Relaxed structures from a DFT study of the reaction O-H* + MgCp2 → O-Mg(C5H5)* + CpH (first ligand exchange) on hydroxylated α-Al2O3(0001), with 15.3 bridging OH per nm²

They can include metastable forms and reference structures, such as a clean host or a free molecule. Learned potentials proposed many of the starting structures, and made any amorphous part.

A slab (Al49C10H31MgO84), relaxed in r2SCAN+rVV10 with the first 35 atoms held:
175
Lattice="12.5758 0 0 -6.2879 10.891 0 0 0 25" pbc="T T F"
Al 0.001 0 6
Al 8.085 1.556 6
Al 3.594 3.112 6
Al -0.897 4.668 6
Al 7.187 6.224 6
Al 2.696 7.78 6
Al -1.796 9.335 6
O 11.002 0.59 6.137
O 1.299 1.069 6.137
O 3.871 1.453 6.137
O 6.511 2.146 6.137
O 9.383 2.625 6.137
O -0.621 3.009 6.137
O 2.019 3.702 6.137
O 4.892 4.181 6.137
O 7.464 4.565 6.137
O -2.472 5.258 6.137
O 0.401 5.737 6.137
O 2.972 6.121 6.137
O 5.612 6.814 6.137
O -4.091 7.293 6.137
O -1.519 7.677 6.137
O 1.121 8.369 6.137
O 3.994 8.848 6.137
O 6.565 9.233 6.137
O -3.37 9.925 6.137
O -0.498 10.404 6.137
O 2.074 10.789 6.137
Al 5.391 1.038 7.002
Al 0.899 2.594 7.002
Al 8.984 4.149 7.002
Al 4.492 5.705 7.002
Al 0.001 7.261 7.002
Al -4.491 8.817 7.002
Al 3.594 10.373 7.002
Al 2.694 0.518 7.282
Al 10.779 2.075 7.281
Al 6.29 3.63 7.282
Al 1.797 5.186 7.278
Al -2.696 6.742 7.28
Al 5.393 8.299 7.281
Al 0.899 9.857 7.281
O 4.278 0.066 8.286
O 6.789 0.557 8.283
O 9.597 0.933 8.279
O -0.216 1.623 8.278
O 2.298 2.115 8.274
O 5.107 2.488 8.281
O 7.867 3.175 8.282
O 10.379 3.669 8.276
O 0.613 4.049 8.278
O 3.38 4.733 8.279
O 5.891 5.226 8.278
O 8.699 5.599 8.277
O -1.115 6.291 8.28
O 1.4 6.784 8.28
O 4.209 7.156 8.275
O 6.97 7.845 8.278
O -3.091 8.337 8.279
O -0.286 8.712 8.284
O 2.477 9.402 8.281
O 4.993 9.896 8.278
O -4.774 10.266 8.274
Al 3.595 3.107 9.145
Al -0.906 4.662 9.15
Al 2.701 7.785 9.142
Al 0.006 0.001 9.153
Al 8.088 1.555 9.156
Al 7.191 6.224 9.153
Al -1.803 9.336 9.155
Al 5.387 1.033 9.621
Al 0.89 2.583 9.611
Al 8.977 4.147 9.617
Al 4.507 5.703 9.602
Al -0.013 7.273 9.6
Al -4.494 8.821 9.614
Al 3.603 10.381 9.616
O 1.117 0.953 10.446
O 2.208 3.601 10.445
O 8.369 0.119 10.468
O 11.187 0.489 10.469
O 3.865 1.676 10.471
O 6.694 2.027 10.473
O 9.197 2.52 10.473
O -0.62 3.246 10.463
O 4.704 4.076 10.473
O 7.455 4.786 10.461
O -2.287 5.147 10.463
O 0.203 5.649 10.464
O 2.981 6.341 10.452
O 5.796 6.705 10.461
O 8.292 7.183 10.457
O -1.525 7.893 10.477
O 1.306 8.248 10.476
O 3.815 8.74 10.458
O 6.567 9.458 10.464
O -3.185 9.817 10.468
O -0.674 10.286 10.48
Al 1.793 5.194 11.282
Al 2.688 0.522 11.424
Al 10.776 2.086 11.418
Al 6.297 3.627 11.402
Al -2.727 6.724 11.386
Al 5.406 8.306 11.401
Al 0.921 9.849 11.38
Al -0.014 0.024 11.719
Al 8.059 1.571 11.732
Al 3.597 3.117 11.716
Al -0.911 4.695 11.73
Al 7.147 6.243 11.728
Al 2.726 7.789 11.714
Al -1.821 9.35 11.721
O -0.38 1.582 12.531
O 6.937 0.411 12.61
O 9.588 1.121 12.606
O 2.429 2.046 12.552
O 5.121 2.658 12.571
O 7.658 3.094 12.628
H 0.786 3.307 12.599
O -2.017 3.572 12.619
O 0.678 4.281 12.604
O 3.174 4.673 12.62
O 6.015 5.113 12.599
H 3.951 5.268 12.644
O 8.679 5.755 12.558
O -1.379 6.189 12.644
O 1.597 6.627 12.622
O 4.24 7.321 12.552
O 6.769 7.77 12.618
O -2.967 8.224 12.578
O -0.272 8.8 12.609
O 2.269 9.291 12.617
O 5.138 9.787 12.603
O -4.775 10.461 12.594
O -2.217 10.858 12.629
H 4.796 0.61 12.686
H 8.41 3.709 12.658
H 0.8 7.172 12.677
H 7.523 8.382 12.651
H 3.021 9.904 12.697
H -0.838 6.978 12.755
H 7.326 0.165 13.454
H 9.705 1.438 13.504
H -0.398 1.644 13.505
H 2.333 1.954 13.51
H 5.272 2.848 13.497
H -1.692 3.409 13.521
H 6.346 4.86 13.464
H 8.882 5.93 13.476
H 4.36 7.494 13.49
H -2.761 8.025 13.492
H -0.147 9.17 13.488
H 5.474 9.505 13.458
H -4.634 10.749 13.499
Mg 1.867 5.096 14.174
H 4.66 5.965 14.679
H 2.457 7.581 14.791
H 12.193 0.574 15.396
C -0.037 1.602 15.429
C 1.299 2.02 15.529
C -0.868 2.748 15.538
C 3.916 6 15.464
C 2.707 6.782 15.48
H 2.164 1.37 15.619
H 10.625 2.744 15.601
C 1.309 3.428 15.728
C -0.042 3.864 15.746
H -0.377 4.867 15.984
H 2.143 3.969 16.177
C 4.034 5.375 16.713
C 2.123 6.609 16.764
H 4.828 4.703 17.01
H 1.213 7.083 17.107
C 2.933 5.749 17.507
H 2.726 5.393 18.506

A slab (Al49C10H31MgO84), relaxed in r2SCAN+rVV10 with the first 35 atoms held:
175
Lattice="12.5758 0 0 -6.2879 10.891 0 0 0 25" pbc="T T F"
Al 0.001 0 6
Al 8.085 1.556 6
Al 3.594 3.112 6
Al -0.897 4.668 6
Al 7.187 6.224 6
Al 2.696 7.78 6
Al -1.796 9.335 6
O 11.002 0.59 6.137
O 1.299 1.069 6.137
O 3.871 1.453 6.137
O 6.511 2.146 6.137
O 9.383 2.625 6.137
O -0.621 3.009 6.137
O 2.019 3.702 6.137
O 4.892 4.181 6.137
O 7.464 4.565 6.137
O -2.472 5.258 6.137
O 0.401 5.737 6.137
O 2.972 6.121 6.137
O 5.612 6.814 6.137
O -4.091 7.293 6.137
O -1.519 7.677 6.137
O 1.121 8.369 6.137
O 3.994 8.848 6.137
O 6.565 9.233 6.137
O -3.37 9.925 6.137
O -0.498 10.404 6.137
O 2.074 10.789 6.137
Al 5.391 1.038 7.002
Al 0.899 2.594 7.002
Al 8.984 4.149 7.002
Al 4.492 5.705 7.002
Al 0.001 7.261 7.002
Al -4.491 8.817 7.002
Al 3.594 10.373 7.002
Al 2.695 0.517 7.282
Al 10.779 2.073 7.282
Al 6.291 3.631 7.281
Al 1.796 5.189 7.28
Al -2.695 6.743 7.279
Al 5.39 8.3 7.281
Al 0.899 9.854 7.281
O 4.273 0.069 8.283
O 6.787 0.56 8.276
O 9.599 0.933 8.277
O -0.214 1.627 8.286
O 2.296 2.125 8.287
O 5.106 2.489 8.28
O 7.87 3.175 8.279
O 10.386 3.666 8.277
O 0.617 4.045 8.289
O 3.372 4.73 8.286
O 5.888 5.224 8.281
O 8.698 5.598 8.275
O -1.111 6.287 8.278
O 1.4 6.778 8.276
O 4.208 7.154 8.277
O 6.969 7.844 8.28
O -3.095 8.338 8.27
O -0.285 8.711 8.272
O 2.483 9.402 8.273
O 4.995 9.896 8.276
O -4.777 10.273 8.278
Al 3.601 3.114 9.139
Al -0.902 4.67 9.143
Al 2.695 7.783 9.146
Al -0.001 0 9.155
Al 8.087 1.551 9.155
Al 7.19 6.221 9.155
Al -1.798 9.329 9.15
Al 5.392 1.032 9.613
Al 0.896 2.602 9.618
Al 8.976 4.143 9.61
Al 4.497 5.712 9.612
Al -0.001 7.269 9.613
Al -4.499 8.811 9.608
Al 3.593 10.373 9.614
O -1.53 7.895 10.445
O 1.319 8.266 10.436
O 8.359 0.123 10.457
O 11.19 0.478 10.467
O 1.116 0.98 10.472
O 3.845 1.684 10.461
O 6.694 2.036 10.462
O 9.2 2.517 10.466
O -0.61 3.233 10.493
O 2.179 3.603 10.537
O 4.7 4.075 10.47
O 7.461 4.787 10.461
O -2.289 5.138 10.45
O 0.215 5.622 10.472
O 2.979 6.338 10.46
O 5.799 6.701 10.469
O 8.298 7.183 10.459
O 3.819 8.741 10.459
O 6.568 9.46 10.467
O -3.191 9.802 10.452
O -0.685 10.291 10.456
Al 2.688 0.49 11.354
Al 10.773 2.063 11.4
Al 6.308 3.633 11.402
Al 1.794 5.239 11.379
Al -2.698 6.742 11.378
Al 5.398 8.294 11.406
Al 0.9 9.853 11.392
Al 12.555 0.01 11.732
Al 8.061 1.57 11.731
Al 3.615 3.114 11.693
Al -0.938 4.67 11.703
Al 7.167 6.244 11.732
Al 2.688 7.819 11.712
Al -1.811 9.35 11.729
O 5.135 2.659 12.542
O 1.55 6.69 12.546
O -0.268 8.897 12.536
O 4.062 0.017 12.553
O 6.918 0.453 12.588
H 4.837 0.6 12.604
O 9.602 1.091 12.566
O -0.447 1.525 12.636
O 7.672 3.099 12.624
O 10.523 3.554 12.603
O 6.033 5.114 12.605
O 8.711 5.766 12.558
O -1.331 6.203 12.581
H -0.589 6.829 12.617
O 4.214 7.312 12.563
O 6.774 7.768 12.625
O -2.944 8.228 12.601
O 2.274 9.332 12.603
O 5.144 9.771 12.611
O -4.755 10.503 12.571
H 0.325 2.098 12.696
H 8.428 3.708 12.654
O 3.174 4.628 12.674
H 7.531 8.376 12.665
H 3.016 9.957 12.651
O 2.482 2.112 12.763
O 0.577 4.329 12.789
H 3.889 5.291 12.756
H 0.023 8.716 13.434
H 7.203 0.146 13.452
H 9.774 1.3 13.484
H 2.941 1.588 13.456
H 5.277 2.732 13.487
H -1.701 3.307 13.462
H 6.379 4.834 13.456
H 0.359 5.011 13.468
H 8.894 5.987 13.471
H 1.738 6.65 13.504
H 4.31 7.543 13.489
H -2.591 7.968 13.456
H 5.5 9.508 13.463
H -4.59 10.78 13.482
Mg 2.053 3.708 14.113
H -3.455 10.24 15.102
H 4.866 1.055 15.262
H 0.904 8.799 15.306
C 2.749 0.394 15.374
C -0.103 6.813 15.45
H -1.154 7.063 15.384
C 0.973 7.721 15.394
C 3.829 1.297 15.452
C 2.167 6.998 15.527
C 0.414 5.524 15.643
H 3.161 7.42 15.615
C 1.575 1.074 15.725
C 1.839 5.627 15.685
H 0.581 0.652 15.783
H -0.174 4.638 15.85
C 3.332 2.545 15.864
C 1.91 2.412 16.029
H 2.512 4.917 16.148
H 3.937 3.385 16.183
H 1.272 3.11 16.555

A slab (Al49C10H31MgO84), relaxed in r2SCAN+rVV10 with the first 35 atoms held:
175
Lattice="12.5758 0 0 -6.2879 10.891 0 0 0 25" pbc="T T F"
Al 0.001 0 6
Al 8.085 1.556 6
Al 3.594 3.112 6
Al -0.897 4.668 6
Al 7.187 6.224 6
Al 2.696 7.78 6
Al -1.796 9.335 6
O 11.002 0.59 6.137
O 1.299 1.069 6.137
O 3.871 1.453 6.137
O 6.511 2.146 6.137
O 9.383 2.625 6.137
O -0.621 3.009 6.137
O 2.019 3.702 6.137
O 4.892 4.181 6.137
O 7.464 4.565 6.137
O -2.472 5.258 6.137
O 0.401 5.737 6.137
O 2.972 6.121 6.137
O 5.612 6.814 6.137
O -4.091 7.293 6.137
O -1.519 7.677 6.137
O 1.121 8.369 6.137
O 3.994 8.848 6.137
O 6.565 9.233 6.137
O -3.37 9.925 6.137
O -0.498 10.404 6.137
O 2.074 10.789 6.137
Al 5.391 1.038 7.002
Al 0.899 2.594 7.002
Al 8.984 4.149 7.002
Al 4.492 5.705 7.002
Al 0.001 7.261 7.002
Al -4.491 8.817 7.002
Al 3.594 10.373 7.002
Al 2.696 0.519 7.281
Al 10.78 2.075 7.281
Al 6.29 3.629 7.28
Al 1.796 5.187 7.282
Al -2.694 6.742 7.279
Al 5.391 8.3 7.281
Al 0.899 9.855 7.281
O 4.276 0.064 8.279
O 6.789 0.556 8.275
O 9.599 0.932 8.278
O -0.214 1.624 8.281
O 2.298 2.121 8.281
O 5.105 2.488 8.276
O 7.869 3.175 8.277
O 10.384 3.668 8.274
O 0.617 4.048 8.284
O 3.373 4.738 8.289
O 5.885 5.228 8.276
O 8.698 5.599 8.271
O -1.11 6.288 8.279
O 1.405 6.782 8.284
O 4.202 7.156 8.285
O 6.966 7.844 8.277
O -3.094 8.337 8.273
O -0.281 8.711 8.28
O 2.481 9.401 8.284
O 4.993 9.896 8.28
O -4.775 10.27 8.275
Al 3.598 3.11 9.15
Al 7.188 6.219 9.142
Al 0.005 0.004 9.151
Al 8.085 1.553 9.153
Al -0.901 4.666 9.152
Al 2.693 7.784 9.152
Al -1.798 9.33 9.151
Al 5.388 1.03 9.611
Al 0.899 2.599 9.618
Al 8.98 4.143 9.61
Al 4.486 5.704 9.607
Al -0.005 7.266 9.614
Al -4.493 8.818 9.606
Al 3.597 10.384 9.614
O 7.451 4.785 10.445
O -2.287 5.139 10.45
O 8.287 7.178 10.445
O 8.362 0.121 10.461
O 11.19 0.485 10.471
O 1.118 0.967 10.466
O 3.86 1.668 10.458
O 6.699 2.026 10.453
O 9.201 2.518 10.466
O -0.612 3.242 10.47
O 2.204 3.598 10.492
O 4.7 4.065 10.458
O 0.227 5.648 10.476
O 2.984 6.353 10.513
O 5.777 6.708 10.466
O -1.532 7.896 10.454
O 1.314 8.258 10.471
O 3.822 8.748 10.478
O 6.568 9.465 10.454
O -3.188 9.809 10.459
O -0.685 10.291 10.465
Al 2.698 0.502 11.396
Al 10.784 2.085 11.404
Al 6.296 3.613 11.378
Al 1.795 5.193 11.402
Al -2.723 6.725 11.373
Al 5.418 8.31 11.374
Al 0.896 9.861 11.388
Al -0.016 0.037 11.724
Al 8.067 1.574 11.727
Al 3.574 3.089 11.719
Al -0.905 4.695 11.724
Al 7.152 6.231 11.709
Al 2.695 7.838 11.721
Al -1.819 9.337 11.723
H 4.173 5.093 12.422
O 5.123 2.635 12.538
O 5.989 5.11 12.541
O 6.921 0.444 12.594
H 4.828 0.577 12.646
O 9.606 1.101 12.573
O -0.42 1.55 12.627
O 2.445 2 12.617
O 7.648 3.095 12.609
O -2.034 3.567 12.604
O 0.647 4.292 12.607
O 3.295 4.686 12.616
O 8.675 5.751 12.55
O -1.384 6.206 12.584
O 6.769 7.766 12.585
O -2.974 8.221 12.578
H 7.535 8.364 12.624
O -0.265 8.837 12.55
O 2.266 9.345 12.612
O 5.164 9.781 12.619
O -4.768 10.438 12.565
O -2.217 10.859 12.619
H 0.331 2.164 12.686
H 8.383 3.728 12.668
O 1.729 6.652 12.732
H -0.758 6.934 12.682
O 4.191 7.386 12.707
H 2.99 9.992 12.661
H 0.975 6.972 13.255
H 4.36 7.987 13.441
H 5.594 9.543 13.446
H 7.241 0.175 13.459
H 9.769 1.328 13.489
H 2.787 1.739 13.475
H 5.376 2.746 13.455
H -1.689 3.315 13.464
H 0.687 4.645 13.512
H 6.208 4.926 13.463
H 8.847 5.931 13.475
H -2.703 7.97 13.464
H -0.089 8.984 13.484
H -4.591 10.651 13.482
Mg 3.158 6.012 14.213
H 5.924 6.697 14.457
H 4.841 4.166 14.67
H -1.077 7.704 14.998
H -0.78 5.063 15.142
C -0.155 7.19 15.241
C 0 5.79 15.328
C 5.44 6.258 15.317
C 4.85 4.946 15.422
C 1.045 7.796 15.647
H 1.232 8.859 15.736
C 1.3 5.523 15.791
C 1.959 6.778 15.992
H 1.684 4.561 16.106
H 2.896 6.909 16.525
C 5.44 6.811 16.608
C 4.523 4.737 16.781
H 5.811 7.793 16.869
H 4.069 3.844 17.189
C 4.877 5.881 17.499
H 4.715 6.036 18.556

A slab (Al49C10H31MgO84), relaxed in r2SCAN+rVV10 with the first 35 atoms held:
175
Lattice="12.5758 0 0 -6.2879 10.891 0 0 0 25" pbc="T T F"
Al 0.001 0 6
Al 8.085 1.556 6
Al 3.594 3.112 6
Al -0.897 4.668 6
Al 7.187 6.224 6
Al 2.696 7.78 6
Al -1.796 9.335 6
O 11.002 0.59 6.137
O 1.299 1.069 6.137
O 3.871 1.453 6.137
O 6.511 2.146 6.137
O 9.383 2.625 6.137
O -0.621 3.009 6.137
O 2.019 3.702 6.137
O 4.892 4.181 6.137
O 7.464 4.565 6.137
O -2.472 5.258 6.137
O 0.401 5.737 6.137
O 2.972 6.121 6.137
O 5.612 6.814 6.137
O -4.091 7.293 6.137
O -1.519 7.677 6.137
O 1.121 8.369 6.137
O 3.994 8.848 6.137
O 6.565 9.233 6.137
O -3.37 9.925 6.137
O -0.498 10.404 6.137
O 2.074 10.788 6.137
Al 5.39 1.038 7.002
Al 0.899 2.594 7.002
Al 8.984 4.149 7.002
Al 4.492 5.705 7.002
Al 0.001 7.261 7.002
Al -4.49 8.817 7.002
Al 3.594 10.373 7.002
Al 2.696 0.519 7.281
Al 10.78 2.075 7.281
Al 6.289 3.631 7.281
Al 1.798 5.187 7.281
Al -2.694 6.743 7.281
Al 5.39 8.299 7.281
Al 0.899 9.854 7.281
O 4.276 0.066 8.281
O 6.789 0.559 8.278
O 9.597 0.933 8.279
O -0.216 1.621 8.281
O 2.297 2.115 8.278
O 5.107 2.489 8.278
O 7.868 3.177 8.281
O 10.382 3.671 8.277
O 0.615 4.044 8.277
O 3.377 4.733 8.28
O 5.891 5.227 8.278
O 8.699 5.6 8.279
O -1.115 6.289 8.28
O 1.399 6.783 8.278
O 4.208 7.156 8.279
O 6.97 7.845 8.281
O -3.092 8.339 8.278
O -0.283 8.712 8.279
O 2.478 9.4 8.282
O 4.992 9.894 8.278
O -4.775 10.268 8.278
Al 3.595 3.11 9.15
Al -0.897 4.666 9.147
Al 8.085 1.554 9.151
Al 7.188 6.223 9.151
Al 2.697 7.778 9.152
Al -1.795 9.334 9.152
Al -6.286 10.889 9.151
Al 5.387 1.038 9.613
Al 0.898 2.593 9.61
Al 8.979 4.15 9.611
Al 4.49 5.705 9.611
Al -0.003 7.263 9.611
Al -4.493 8.818 9.612
Al 3.59 10.373 9.612
O 8.361 0.121 10.466
O 11.185 0.478 10.469
O 1.112 0.963 10.465
O 3.867 1.677 10.462
O 6.695 2.034 10.468
O 9.197 2.521 10.466
O -0.622 3.232 10.461
O 2.202 3.591 10.467
O 4.706 4.075 10.465
O 7.463 4.789 10.466
O -2.292 5.143 10.468
O 0.216 5.631 10.46
O 2.971 6.345 10.464
O 5.796 6.701 10.468
O 8.298 7.188 10.466
O -1.522 7.902 10.462
O 1.303 8.256 10.473
O 3.807 8.744 10.467
O 6.563 9.456 10.463
O -3.187 9.813 10.468
O -0.683 10.3 10.467
Al 2.697 0.517 11.393
Al 10.779 2.074 11.382
Al 6.29 3.629 11.39
Al 1.798 5.186 11.383
Al -2.695 6.742 11.388
Al 5.392 8.297 11.387
Al 0.899 9.853 11.392
Al 12.556 0.018 11.722
Al 8.063 1.576 11.723
Al 3.574 3.128 11.718
Al -0.919 4.688 11.712
Al 7.164 6.243 11.722
Al 2.674 7.801 11.724
Al -1.82 9.356 11.723
O 6.939 0.444 12.612
O 9.606 1.104 12.571
O -0.415 1.549 12.62
O 2.439 2.005 12.597
H 0.342 2.162 12.606
O 5.113 2.653 12.565
O 7.662 3.097 12.63
O -2.034 3.555 12.619
O 0.619 4.219 12.57
O 3.178 4.655 12.622
O 6.037 5.111 12.609
H 3.936 5.266 12.64
O 8.703 5.773 12.582
O -1.316 6.215 12.601
O 1.555 6.664 12.618
H -0.571 6.84 12.617
O 4.216 7.324 12.569
O 6.764 7.765 12.627
O -2.942 8.222 12.612
H 7.517 8.38 12.649
O -0.279 8.879 12.575
O 2.273 9.321 12.63
O 5.144 9.78 12.613
O -4.769 10.437 12.571
O -2.222 10.876 12.626
H 4.812 0.606 12.656
H 8.411 3.716 12.661
H 3.025 9.937 12.654
H 7.33 0.163 13.443
H -1.602 3.246 13.421
H 6.424 4.828 13.44
H 1.97 6.365 13.431
H 5.544 9.493 13.437
H 9.76 1.382 13.474
H 2.767 1.751 13.463
H 5.279 2.88 13.479
H 0.747 4.503 13.477
H 8.834 6.092 13.476
H 4.383 7.586 13.474
H -2.557 7.951 13.45
H -0.136 9.161 13.478
H -4.587 10.673 13.48
H 2.519 3.839 14.676
H 0.504 2.05 14.802
H -2.001 5.119 14.778
H 0 6.874 14.856
C 1.026 2.48 15.647
C 2.085 3.428 15.581
C -1.54 5.492 15.681
C -0.472 6.427 15.72
Mg 0.292 4.438 16.662
C 2.489 3.721 16.91
C 0.78 2.195 17.014
C -1.883 5.164 17.018
C -0.157 6.676 17.081
H 3.282 4.397 17.197
H 9.907 4.488 17.325
H 0.042 1.503 17.396
H 0.603 7.351 17.444
C 1.684 2.96 17.795
C -1.029 5.895 17.884
H 1.756 2.952 18.873
H -1.05 5.875 18.964

A slab (Al49C5H25MgO84), relaxed in r2SCAN+rVV10 with the first 35 atoms held:
164
Lattice="12.5758 0 0 -6.2879 10.891 0 0 0 25" pbc="T T F"
Al 0.001 0 6
Al 8.085 1.556 6
Al 3.594 3.112 6
Al -0.897 4.668 6
Al 7.187 6.224 6
Al 2.696 7.78 6
Al -1.796 9.335 6
O 11.002 0.59 6.137
O 1.299 1.069 6.137
O 3.871 1.453 6.137
O 6.511 2.146 6.137
O 9.383 2.625 6.137
O -0.621 3.009 6.137
O 2.019 3.702 6.137
O 4.892 4.181 6.137
O 7.464 4.565 6.137
O -2.472 5.258 6.137
O 0.401 5.737 6.137
O 2.972 6.121 6.137
O 5.612 6.814 6.137
O -4.091 7.293 6.137
O -1.519 7.677 6.137
O 1.121 8.369 6.137
O 3.994 8.848 6.137
O 6.565 9.233 6.137
O -3.37 9.925 6.137
O -0.498 10.404 6.137
O 2.074 10.789 6.137
Al 5.391 1.038 7.002
Al 0.899 2.594 7.002
Al 8.984 4.149 7.002
Al 4.492 5.705 7.002
Al 0.001 7.261 7.002
Al -4.491 8.817 7.002
Al 3.594 10.373 7.002
Al 2.696 0.521 7.28
Al 10.782 2.077 7.28
Al 6.285 3.632 7.283
Al 1.798 5.185 7.282
Al -2.693 6.742 7.279
Al 5.39 8.299 7.281
Al 0.898 9.854 7.28
O 4.276 0.064 8.278
O 6.788 0.559 8.279
O 9.595 0.932 8.28
O -0.217 1.619 8.279
O 2.3 2.111 8.274
O 5.104 2.489 8.28
O 7.865 3.18 8.283
O 10.381 3.671 8.277
O 0.614 4.042 8.273
O 3.378 4.737 8.283
O 5.892 5.232 8.28
O 8.699 5.6 8.278
O -1.112 6.286 8.281
O 1.399 6.782 8.277
O 4.21 7.161 8.283
O 6.967 7.844 8.285
O -3.093 8.337 8.276
O -0.283 8.712 8.276
O 2.48 9.403 8.284
O 4.991 9.895 8.279
O -4.775 10.266 8.277
Al 0.002 0.001 9.149
Al 8.083 1.557 9.144
Al 7.187 6.221 9.147
Al 2.695 7.777 9.148
Al -1.793 9.332 9.144
Al 3.588 3.111 9.169
Al -0.889 4.662 9.155
Al 5.378 1.042 9.606
Al 0.902 2.595 9.612
Al 8.986 4.153 9.606
Al 4.477 5.709 9.621
Al 0.003 7.246 9.613
Al -4.491 8.821 9.606
Al 3.589 10.377 9.612
O 2.207 3.575 10.447
O 8.351 0.127 10.471
O 11.184 0.477 10.469
O 1.115 0.961 10.466
O 3.878 1.67 10.473
O 6.691 2.037 10.469
O 9.198 2.519 10.458
O -0.626 3.227 10.458
O 4.717 4.084 10.459
O 7.461 4.802 10.465
O -2.287 5.142 10.463
O 0.222 5.621 10.472
O 2.968 6.368 10.47
O 5.781 6.701 10.503
O 8.303 7.189 10.459
O -1.52 7.894 10.456
O 1.299 8.269 10.454
O 3.807 8.754 10.481
O 6.565 9.461 10.458
O -3.187 9.809 10.464
O -0.691 10.302 10.466
Al 2.707 0.52 11.39
Al 10.784 2.073 11.385
Al 6.282 3.643 11.355
Al 1.829 5.155 11.437
Al -2.679 6.729 11.384
Al 5.399 8.319 11.375
Al 0.884 9.858 11.371
Al -0.012 0.032 11.72
Al 8.073 1.592 11.708
Al -0.913 4.682 11.726
Al 7.198 6.273 11.717
Al 2.641 7.799 11.707
Al -1.834 9.322 11.711
Al 3.566 3.158 11.766
H 4.896 0.425 12.641
O 6.886 0.507 12.62
O 9.592 1.092 12.568
O -0.428 1.544 12.624
O 2.468 1.965 12.614
O 5.142 2.818 12.627
O 7.683 3.127 12.597
O 10.514 3.552 12.595
H 8.462 3.711 12.607
O 0.596 4.183 12.574
O 3.136 4.647 12.584
O 8.721 5.766 12.562
O -1.315 6.206 12.623
O 1.51 6.689 12.601
H -0.538 6.791 12.638
O 6.767 7.785 12.611
O -2.948 8.2 12.604
O -0.277 8.9 12.551
O 2.251 9.344 12.614
O 5.155 9.784 12.622
H 2.992 9.974 12.631
O -4.765 10.425 12.568
O -2.225 10.829 12.642
H 0.309 2.18 12.652
O 6.11 5.153 12.69
O 4.183 7.39 12.667
H 7.507 8.415 12.651
H 5.548 2.012 12.953
H -1.689 3.292 13.441
H 6.623 4.679 13.36
H -2.553 7.926 13.435
H 4.211 7.964 13.444
H 5.596 9.504 13.43
H 7.264 0.208 13.453
H 9.772 1.343 13.474
H 2.842 1.726 13.465
H 0.864 4.364 13.475
H 8.889 6.016 13.469
H 1.809 6.465 13.489
H -0.087 9.06 13.474
H -4.6 10.7 13.47
Mg 4.38 5.59 13.631
C 3.161 6.385 15.694
H 2.185 6.853 15.703
C 4.404 7.064 15.683
H 4.541 8.139 15.672
H 2.684 4.213 15.82
C 4.826 4.819 15.825
C 3.424 5 15.791
C 5.431 6.1 15.759
H 6.491 6.307 15.787
H 5.343 3.875 15.916
